Relaxed crystal structures

RbNiFeF6 (Pmmm), relaxed in r2SCAN+U:
{"group": "Pmmm", "cell": {"a": 5.699, "b": 5.552, "c": 3.999}, "sites": [["Rb", "1d", 0.5, 0, 0.5], ["Fe", "1a", 0, 0, 0], ["Ni", "1f", 0.5, 0.5, 0], ["F", "1c", 0, 0, 0.5], ["F", "1h", 0.5, 0.5, 0.5], ["F", "4y", 0.2453, 0.24, 0]]}

FeF4 (I4/mmm), relaxed in r2SCAN+U:
{"group": "I4/mmm", "cell": {"a": 3.825, "c": 8.375}, "sites": [["Fe", "2a", 0, 0, 0], ["F", "4c", 0, 0.5, 0], ["F", "4e", 0, 0, 0.2042]]}

NiFeF6 (P4/mmm), relaxed in r2SCAN+U:
{"group": "P4/mmm", "cell": {"a": 5.351, "c": 3.801}, "sites": [["Fe", "1a", 0, 0, 0], ["Ni", "1c", 0.5, 0.5, 0], ["F", "1b", 0, 0, 0.5], ["F", "1d", 0.5, 0.5, 0.5], ["F", "4j", 0.2487, 0.2487, 0]]}
